Relaxed crystal structures

BaTiS3 (Pnma), relaxed in r2SCAN+rVV10:
{"group": "Pnma", "cell": {"a": 8.582, "b": 3.728, "c": 14.071}, "sites": [["Ba", "4c", 0.0645, 0.25, 0.1712], ["Ti", "4c", 0.3413, 0.25, 0.9398], ["S", "4c", 0.2238, 0.25, 0.7934], ["S", "4c", 0.3197, 0.25, 0.5024], ["S", "4c", 0.4787, 0.25, 0.1007]]}

BaZnSi3 (Pnma), relaxed in r2SCAN+rVV10:
{"group": "Pnma", "cell": {"a": 9.643, "b": 4.264, "c": 10.434}, "sites": [["Ba", "4c", 0.2445, 0.75, 0.3327], ["Zn", "4c", 0.3908, 0.75, 0.0516], ["Si", "4c", 0.0366, 0.25, 0.1308], ["Si", "4c", 0.4658, 0.25, 0.1515], ["Si", "4c", 0.1243, 0.75, 0.0462]]}

BaTiS3 (Pna21), relaxed in r2SCAN+rVV10:
{"group": "Pna2_1", "cell": {"a": 8.544, "b": 14.082, "c": 3.761}, "sites": [["Ba", "4a", 0.0645, 0.1719, 0.25], ["Ti", "4a", 0.3422, 0.9409, 0.2991], ["S", "4a", 0.2249, 0.7946, 0.2534], ["S", "4a", 0.3207, 0.5029, 0.2479], ["S", "4a", 0.4756, 0.1007, 0.2547]]}
